Relaxed structures from a DFT study of these cases:
- tricarbonyl(trimethylenemethane)ruthenium adsorbed on a full inhibitor layer of trimethoxy(propyl)silane (bound by Si(nPr)(OMe)3 → SiC5H13O2* + CH3O*; 1.3 per nm²) on bare C54-TiSi2(001)
- the reaction Ru(tmm)(CO)3 → Ru(tmm)(CO)2* + CO* (Ru(tmm)(CO)3 = tricarbonyl(trimethylenemethane)ruthenium) at a full inhibitor layer of trimethoxy(propyl)silane (bound by Si(nPr)(OMe)3 → SiC5H13O2* + CH3O*; 1.3 per nm²) on bare C54-TiSi2(001)
- the reaction [CH3O]* + Ru(tmm)(CO)3 → [CH3O]Ru(tmm)(CO)2* + CO (Ru(tmm)(CO)3 = tricarbonyl(trimethylenemethane)ruthenium) at a full inhibitor layer of trimethoxy(propyl)silane (bound by Si(nPr)(OMe)3 → SiC5H13O2* + CH3O*; 1.3 per nm²) on bare C54-TiSi2(001)
- tricarbonyl(trimethylenemethane)ruthenium adsorbed on a full inhibitor layer of trimethoxy(propyl)silane (bound by Si(nPr)(OMe)3 → SiC5H13O2* + CH3O*; 1.3 per nm²), less one molecule per cell, on bare C54-TiSi2(001)

They can include metastable forms and reference structures, such as a clean host or a free molecule. Learned potentials proposed many of the starting structures, and made any amorphous part.

A slab (C19H38O9RuSi66Ti32), relaxed in r2SCAN+rVV10 with the first 48 atoms held:
165
Lattice="12.5473 0 0 -1.763 12.492 0 0 0 27.5" pbc="T T F"
Si 4.962 0.254 6
Ti 2.242 0.781 6
Si 12.07 1.307 6
Si 9.447 1.816 6
Ti 6.727 2.342 6
Si 4.008 2.869 6
Si 1.384 3.377 6
Ti 11.212 3.904 6
Si 8.493 4.43 6
Si 5.869 4.939 6
Ti 3.15 5.465 6
Si 0.43 5.992 6
Si 10.354 6.5 6
Ti 7.634 7.027 6
Si 4.915 7.553 6
Si 2.292 8.062 6
Ti -0.428 8.588 6
Si 9.4 9.115 6
Si 6.776 9.623 6
Ti 4.057 10.15 6
Si 1.338 10.676 6
Si -1.286 11.184 6
Ti 8.542 11.711 6
Si 5.822 12.238 6
Ti 0 0 8.127
Si 9.828 0.527 8.127
Si 7.204 1.035 8.127
Ti 4.485 1.562 8.127
Si 1.765 2.088 8.127
Si 11.689 2.596 8.127
Ti 8.97 3.123 8.127
Si 6.25 3.65 8.127
Si 3.627 4.158 8.127
Ti 0.907 4.684 8.127
Si 10.735 5.211 8.127
Si 8.112 5.719 8.127
Ti 5.392 6.246 8.127
Si 2.673 6.773 8.127
Si 0.049 7.281 8.127
Ti 9.877 7.808 8.127
Si 7.158 8.334 8.127
Si 4.534 8.842 8.127
Ti 1.815 9.369 8.127
Si -0.905 9.896 8.127
Si 9.019 10.404 8.127
Ti 6.299 10.931 8.127
Si 3.58 11.457 8.127
Si 0.956 11.965 8.127
Si 5.44 2.608 10.248
Ti 2.7 3.128 10.22
Si 9.861 4.24 10.228
Ti 7.178 4.695 10.235
Si 6.311 7.324 10.248
Ti 8.115 9.382 10.236
Si 0.945 1.049 10.287
Ti 10.776 1.544 10.344
Si 8.063 2.086 10.298
Si -0.041 3.657 10.293
Si 4.465 5.208 10.281
Si 1.83 5.695 10.28
Ti -0.873 6.254 10.254
Si 8.948 6.803 10.333
Ti 3.581 7.818 10.299
Si 0.884 8.333 10.269
Si 10.822 8.821 10.259
Si 5.408 9.879 10.28
Ti 0.036 10.939 10.278
Si 9.876 11.417 10.255
Si 7.257 11.937 10.342
Ti 6.295 0.019 10.35
Si 3.573 0.545 10.376
Si 2.744 10.407 10.356
Si 10.214 3.086 12.242
Si 6.774 6.102 12.221
Si 7.605 3.299 12.333
Si 11.097 7.568 12.346
Si 5.363 1.483 12.364
Si 2.985 1.965 12.433
Si 2.226 4.38 12.394
Si -0.409 4.922 12.39
Si 3.848 6.435 12.376
Ti 1.26 6.991 12.423
Si 8.512 8.161 12.429
Si 2.987 9.082 12.441
Si 0.5 9.536 12.377
Ti 10.371 10.108 12.405
Si 7.589 10.604 12.428
Si 4.743 10.804 12.417
Si -0.504 12.302 12.365
Si 11.244 0.051 12.483
Ti 0.405 2.366 12.508
Ti 4.961 3.962 12.464
Ti 5.868 8.517 12.516
Ti 8.559 0.848 12.595
Ti 9.387 5.485 12.631
Ti 2.171 11.737 12.806
C 6.403 0.072 13.023
O 7.315 0.477 13.971
O 5.241 4.739 14.507
O 9.328 5.52 14.466
Si 4.479 6.268 14.532
H 9.645 10.419 14.47
Si 11.188 0.865 14.629
O -0.176 2.113 14.578
O 9.649 1.499 14.66
H 2.16 0.834 14.817
H 1.436 5.613 14.846
O 5.548 7.559 14.751
O 2.1 12.13 14.755
H 1.798 7.344 14.878
H 11.035 9.402 15.042
C 10.235 10.084 15.345
C 3.095 0.669 15.36
H 3.66 1.612 15.356
H 5.936 3.019 15.388
H -0.371 4.009 15.376
H 7.444 7.078 15.421
H 2.084 9.319 15.41
H 8.93 3.219 15.529
C 1.795 6.425 15.491
C 0.127 3.065 15.61
H 1.207 3.22 15.624
C 5.93 4.09 15.586
H 6.959 4.456 15.622
H -0.887 11.666 15.602
C 9.769 5.941 15.709
H 9.995 7.016 15.704
H 7.995 1.728 15.85
C 8.992 2.153 15.753
C 6.558 7.61 15.772
H 3.778 8.73 15.848
C 3.232 6.109 15.939
H 9.506 9.517 15.93
O 6.421 11.038 15.898
C 5.288 11.28 15.917
H 10.682 5.408 16.003
H 6.802 8.655 15.953
C 2.933 9.36 16.083
C 10.763 11.293 16.104
C 9.713 12.409 16.223
H 3.266 5.081 16.317
H -0.164 6.893 16.289
H 2.864 0.411 16.396
H 5.422 4.282 16.533
H 9.012 5.751 16.483
Ru 3.505 11.446 16.452
H 8.751 11.984 16.53
H -0.207 2.694 16.58
C 0.831 6.625 16.65
H 9.547 1.994 16.681
H 6.186 7.156 16.696
H 3.502 6.761 16.776
H 11.768 0.62 17.013
H 0.79 10.651 16.964
H -1.471 10.974 17.102
H 0.744 5.713 17.248
C 5.597 0.625 17.257
H 1.179 7.425 17.306
C 2.719 9.805 17.422
C 1.658 10.728 17.607
O 5.854 1.596 17.832
H 4.81 9.524 17.979
C 3.935 10.151 18.121
H 1.515 11.188 18.577
H 3.853 10.611 19.098

A slab (C18H38O8RuSi66Ti32), relaxed in r2SCAN+rVV10 with the first 48 atoms held:
163
Lattice="12.5473 0 0 -1.763 12.492 0 0 0 27.5" pbc="T T F"
Si 4.962 0.254 6
Ti 2.242 0.781 6
Si 12.07 1.307 6
Si 9.447 1.816 6
Ti 6.727 2.342 6
Si 4.008 2.869 6
Si 1.384 3.377 6
Ti 11.212 3.904 6
Si 8.493 4.43 6
Si 5.869 4.939 6
Ti 3.15 5.465 6
Si 0.43 5.992 6
Si 10.354 6.5 6
Ti 7.634 7.027 6
Si 4.915 7.553 6
Si 2.292 8.062 6
Ti -0.428 8.588 6
Si 9.4 9.115 6
Si 6.776 9.623 6
Ti 4.057 10.15 6
Si 1.338 10.676 6
Si -1.286 11.184 6
Ti 8.542 11.711 6
Si 5.822 12.238 6
Ti 0 0 8.127
Si 9.828 0.527 8.127
Si 7.204 1.035 8.127
Ti 4.485 1.562 8.127
Si 1.765 2.088 8.127
Si 11.689 2.596 8.127
Ti 8.97 3.123 8.127
Si 6.25 3.65 8.127
Si 3.627 4.158 8.127
Ti 0.907 4.684 8.127
Si 10.735 5.211 8.127
Si 8.112 5.719 8.127
Ti 5.392 6.246 8.127
Si 2.673 6.773 8.127
Si 0.049 7.281 8.127
Ti 9.877 7.808 8.127
Si 7.158 8.334 8.127
Si 4.534 8.842 8.127
Ti 1.815 9.369 8.127
Si -0.905 9.896 8.127
Si 9.019 10.404 8.127
Ti 6.299 10.931 8.127
Si 3.58 11.457 8.127
Si 0.956 11.965 8.127
Ti 2.698 3.131 10.232
Ti 7.194 4.667 10.242
Ti 8.109 9.375 10.248
Ti 0.01 10.943 10.247
Si 3.551 0.518 10.322
Si 0.969 1.025 10.309
Ti 10.767 1.536 10.34
Si 8.074 2.076 10.267
Si 5.394 2.628 10.256
Si -0.017 3.629 10.293
Si 9.891 4.175 10.261
Si 4.476 5.199 10.28
Si 1.829 5.706 10.281
Ti -0.869 6.247 10.305
Si 8.949 6.788 10.314
Si 6.309 7.318 10.251
Ti 3.57 7.822 10.295
Si 0.869 8.389 10.293
Si 10.801 8.857 10.253
Si 5.382 9.861 10.278
Si 2.728 10.438 10.314
Si 9.856 11.448 10.29
Si 7.242 11.943 10.297
Ti 4.525 12.491 10.341
Si 6.759 6.063 12.219
Si 5.718 1.511 12.337
Si 10.284 2.997 12.325
Si 7.706 3.271 12.333
Si 11.088 7.657 12.327
Ti 8.445 0.748 12.434
Si 3.171 1.871 12.379
Si 2.259 4.439 12.387
Si -0.315 4.839 12.411
Si 3.861 6.464 12.356
Ti 1.259 7.038 12.403
Si 8.518 8.091 12.404
Si 3.05 9.203 12.387
Si 0.482 9.684 12.422
Ti 10.302 10.13 12.441
Si 7.625 10.662 12.409
Si 5.048 10.971 12.37
Si -0.507 12.162 12.398
Ti 0.534 2.346 12.519
Ti 4.966 3.978 12.497
Ti 5.878 8.493 12.522
Si 11.193 0.259 12.596
Ti 9.417 5.463 12.596
Ti 2.302 11.789 12.675
O 9.48 5.545 14.426
Si 4.495 6.384 14.514
H 9.527 10.584 14.479
O 8.265 0.641 14.623
O 0.366 2.036 14.61
O 5.156 4.809 14.562
O 5.724 7.535 14.671
O 2.397 12.109 14.662
H 2.198 0.282 14.775
Si 11.43 1.174 14.777
H 1.465 6.269 14.835
H 1.993 7.956 14.997
H 10.829 9.425 14.976
C 7.252 0.258 15.098
H 3.713 9.444 15.244
C 3.135 0.339 15.33
O 10.462 2.416 15.258
H 1.782 3.349 15.287
H 7.452 6.577 15.314
C 10.099 10.162 15.327
H 3.412 1.398 15.408
H 6.094 3.243 15.48
C 1.902 7.004 15.538
H 10.311 7.06 15.529
H 5.517 9.744 15.456
C 0.843 2.917 15.636
H 11.142 5.494 15.624
C 10.155 5.972 15.557
C 6.791 7.393 15.62
H 7.36 8.323 15.628
H -0.866 11.562 15.622
C 5.34 3.991 15.722
H 0.113 3.71 15.81
C 4.509 9.929 15.797
H 9.344 9.627 15.909
H 8.692 3.122 15.978
H 4.405 3.49 15.979
C 3.296 6.514 15.964
C 10.752 11.284 16.118
Ru 4.101 12.083 16.094
C 11.607 0.021 16.263
C 9.582 2.601 16.342
H 1.224 12.43 16.338
H -0.014 7.585 16.375
H 3.198 5.542 16.464
H 9.593 5.726 16.468
H 8.832 12.192 16.547
H 1.011 2.352 16.557
H 5.679 4.588 16.571
H 6.379 7.211 16.617
C 0.945 7.184 16.709
H 3.704 7.207 16.71
H 9.274 1.656 16.799
H 2.143 10.226 16.988
H 11.95 0.655 17.093
C 5.548 1.144 17.116
H 10.063 3.222 17.105
H -1.515 10.907 17.107
H 0.757 6.232 17.214
C 4.299 10.314 17.152
H 1.367 7.872 17.446
H 6.352 10.998 17.353
C 2.975 10.694 17.503
C 5.328 11.193 17.652
O 5.486 1.986 17.905
H 2.781 11.1 18.488
H 5.206 11.633 18.635

A slab (C13H22O6RuSi65Ti32), relaxed in r2SCAN+rVV10 with the first 48 atoms held:
139
Lattice="12.5473 0 0 -1.763 12.492 0 0 0 25" pbc="T T F"
Si 4.962 0.254 6
Ti 2.242 0.781 6
Si 12.07 1.307 6
Si 9.447 1.816 6
Ti 6.727 2.342 6
Si 4.008 2.869 6
Si 1.384 3.377 6
Ti 11.212 3.904 6
Si 8.493 4.43 6
Si 5.869 4.939 6
Ti 3.15 5.465 6
Si 0.43 5.992 6
Si 10.354 6.5 6
Ti 7.634 7.027 6
Si 4.915 7.553 6
Si 2.292 8.062 6
Ti -0.428 8.588 6
Si 9.4 9.115 6
Si 6.776 9.623 6
Ti 4.057 10.15 6
Si 1.338 10.676 6
Si -1.286 11.184 6
Ti 8.542 11.711 6
Si 5.822 12.238 6
Ti 0 0 8.127
Si 9.828 0.527 8.127
Si 7.204 1.035 8.127
Ti 4.485 1.562 8.127
Si 1.765 2.088 8.127
Si 11.689 2.596 8.127
Ti 8.97 3.123 8.127
Si 6.25 3.65 8.127
Si 3.627 4.158 8.127
Ti 0.907 4.684 8.127
Si 10.735 5.211 8.127
Si 8.112 5.719 8.127
Ti 5.392 6.246 8.127
Si 2.673 6.773 8.127
Si 0.049 7.281 8.127
Ti 9.877 7.808 8.127
Si 7.158 8.334 8.127
Si 4.534 8.842 8.127
Ti 1.815 9.369 8.127
Si -0.905 9.896 8.127
Si 9.019 10.404 8.127
Ti 6.299 10.931 8.127
Si 3.58 11.457 8.127
Si 0.956 11.965 8.127
Ti 6.25 0.014 10.242
Ti 2.694 3.123 10.239
Si 9.869 4.19 10.193
Si 8.932 6.782 10.234
Si 10.82 8.823 10.243
Si 9.865 11.436 10.241
Si 3.541 0.54 10.335
Si 0.954 1.051 10.289
Ti 10.763 1.547 10.348
Si 8.036 2.109 10.27
Si 5.416 2.568 10.283
Si -0.006 3.63 10.277
Ti 7.169 4.695 10.288
Si 4.448 5.215 10.289
Si 1.852 5.719 10.31
Ti 11.659 6.244 10.271
Si 0.912 8.332 10.296
Ti 8.088 9.388 10.292
Si 5.338 9.935 10.314
Si 2.716 10.396 10.311
Ti -0.001 10.945 10.251
Si 7.193 12.014 10.264
Si 6.295 7.279 10.377
Ti 3.628 7.806 10.369
Si 10.305 3.106 12.229
Si 7.728 3.357 12.331
Ti 9.509 5.495 12.346
Si 8.682 7.953 12.335
Si 0.54 9.623 12.326
Si 7.596 10.864 12.32
Si 5.857 1.308 12.4
Si 3.105 1.869 12.425
Si 2.236 4.406 12.414
Si -0.329 4.855 12.361
Si 11.173 7.644 12.355
Ti 10.347 10.12 12.355
Si 4.997 11.277 12.395
Si -0.497 12.291 12.355
Si 11.246 0.066 12.463
Ti 8.538 0.869 12.499
Ti 0.436 2.356 12.523
Ti 4.926 3.886 12.475
Si 6.942 6.118 12.466
Ti 5.913 8.728 12.547
Si 3.964 6.404 12.596
Ti 1.277 7.018 12.561
Si 3.106 9.129 12.553
Ti 2.257 11.719 12.652
C 5.569 5.647 13.693
C 2.845 7.816 13.975
O 5.606 4.372 14.19
O 1.653 7.507 14.426
H 9.687 10.441 14.431
O 2.201 11.885 14.446
Si 10.986 0.851 14.591
O 9.347 1.309 14.566
O 12.088 2.158 14.573
H 7.128 8.769 14.586
H 5.711 9.914 14.712
Ru 4.581 7.105 14.882
C 6.069 8.892 14.855
H -1.294 9.642 14.898
H 8.476 3.043 15.296
C 10.373 10.179 15.263
H 11.555 3.976 15.426
H 0.731 3.544 15.533
H -0.985 11.96 15.5
H 3.582 1.043 15.599
C 8.628 2.006 15.602
C -0.286 3.16 15.598
C 4.055 0.054 15.662
H 7.658 1.527 15.729
C 3.576 5.781 15.698
H 5.108 0.198 15.938
H 9.791 9.49 15.879
H 7.215 6.768 15.976
C 10.744 11.45 16.021
C 5.713 8.315 16.145
O 2.96 4.977 16.248
C 9.537 12.398 16.179
H 3.916 9.521 16.265
C 6.271 7.047 16.43
H 8.642 11.825 16.446
H 9.189 1.964 16.539
H 1.802 11.964 16.451
H 12.096 2.718 16.581
C 4.392 8.6 16.583
H 11.471 0.606 17.005
H -1.414 11.171 17.004
H 5.988 6.527 17.336
H 4.026 8.151 17.498

A slab (C13H22O6RuSi65Ti32), relaxed in r2SCAN+rVV10 with the first 48 atoms held:
139
Lattice="12.5473 0 0 -1.763 12.492 0 0 0 25" pbc="T T F"
Si 4.962 0.254 6
Ti 2.242 0.781 6
Si 12.07 1.307 6
Si 9.447 1.816 6
Ti 6.727 2.342 6
Si 4.008 2.869 6
Si 1.384 3.377 6
Ti 11.212 3.904 6
Si 8.493 4.43 6
Si 5.869 4.939 6
Ti 3.15 5.465 6
Si 0.43 5.992 6
Si 10.354 6.5 6
Ti 7.634 7.027 6
Si 4.915 7.553 6
Si 2.292 8.062 6
Ti -0.428 8.588 6
Si 9.4 9.115 6
Si 6.776 9.623 6
Ti 4.057 10.15 6
Si 1.338 10.676 6
Si -1.286 11.184 6
Ti 8.542 11.711 6
Si 5.822 12.238 6
Ti 0 0 8.127
Si 9.828 0.527 8.127
Si 7.204 1.035 8.127
Ti 4.485 1.562 8.127
Si 1.765 2.088 8.127
Si 11.689 2.596 8.127
Ti 8.97 3.123 8.127
Si 6.25 3.65 8.127
Si 3.627 4.158 8.127
Ti 0.907 4.684 8.127
Si 10.735 5.211 8.127
Si 8.112 5.719 8.127
Ti 5.392 6.246 8.127
Si 2.673 6.773 8.127
Si 0.049 7.281 8.127
Ti 9.877 7.808 8.127
Si 7.158 8.334 8.127
Si 4.534 8.842 8.127
Ti 1.815 9.369 8.127
Si -0.905 9.896 8.127
Si 9.019 10.404 8.127
Ti 6.299 10.931 8.127
Si 3.58 11.457 8.127
Si 0.956 11.965 8.127
Ti 6.255 0.011 10.221
Si 8.043 2.076 10.249
Ti 2.709 3.115 10.238
Si 9.868 4.177 10.199
Si 8.929 6.79 10.239
Si 3.545 0.534 10.334
Si 0.951 1.056 10.274
Si 5.4 2.585 10.321
Si 0.003 3.626 10.28
Ti 7.166 4.716 10.348
Si 4.451 5.204 10.318
Si 1.867 5.689 10.304
Ti 11.665 6.241 10.268
Si 6.294 7.299 10.305
Ti 3.611 7.814 10.318
Si 0.918 8.288 10.269
Si 10.833 8.816 10.252
Ti 8.085 9.393 10.282
Si 5.323 9.957 10.317
Si 2.748 10.402 10.301
Ti 0.027 10.923 10.31
Si 9.875 11.419 10.25
Si 7.214 11.993 10.281
Ti 10.768 1.54 10.355
Si 10.252 3.083 12.245
Si 7.678 3.265 12.285
Si -0.351 4.867 12.348
Ti 9.49 5.484 12.329
Si 8.597 7.955 12.335
Si 0.65 9.479 12.327
Si -0.533 12.353 12.345
Si 5.805 1.252 12.401
Si 3.104 1.866 12.436
Si 2.253 4.34 12.409
Si 11.152 7.625 12.361
Ti 10.386 10.113 12.366
Si 7.532 10.783 12.374
Si 4.973 11.326 12.42
Si 11.204 0.029 12.463
Ti 8.517 0.839 12.516
Ti 0.414 2.359 12.513
Si 3.991 6.472 12.487
Ti 1.327 6.96 12.527
Ti 5.933 8.665 12.473
Si 3.281 9.156 12.544
Ti 4.894 3.845 12.567
Si 6.846 6.126 12.597
Ti 2.26 11.695 12.648
C 2.819 7.232 14.175
H 9.673 10.383 14.423
O 2.081 11.851 14.435
C 7.174 5.664 14.515
Ru 4.532 7.987 14.515
C 6.582 9.047 14.479
Si 10.962 0.799 14.592
O 9.308 1.21 14.592
O 12.028 2.141 14.567
H 5.817 3.337 14.621
H 7.819 4.774 14.554
O 1.653 7.024 14.554
H -1.2 9.709 14.716
C 5.18 4.215 14.813
H 7.684 6.513 14.975
C 5.866 5.395 15.154
C 10.46 10.161 15.175
H 4.27 3.982 15.359
H 11.445 3.971 15.355
O 7.207 9.362 15.423
H -0.959 11.984 15.415
C 3.871 0.05 15.639
H 3.237 0.947 15.573
H 7.53 1.311 15.623
H 8.498 2.808 15.638
C -0.412 3.155 15.584
H 0.607 3.54 15.577
C 8.538 1.718 15.695
H 9.995 9.405 15.809
H 4.896 0.368 15.872
C 5.301 6.434 15.946
C 4.097 9.202 15.852
C 10.804 11.433 15.946
C 9.567 12.332 16.158
H 8.701 11.717 16.424
H 4.444 6.144 16.549
H 6.029 7.035 16.486
H 1.755 11.904 16.454
H 8.989 1.409 16.64
H 11.908 2.731 16.564
O 3.813 9.984 16.654
H -1.316 11.152 16.912
H 11.496 0.527 16.995
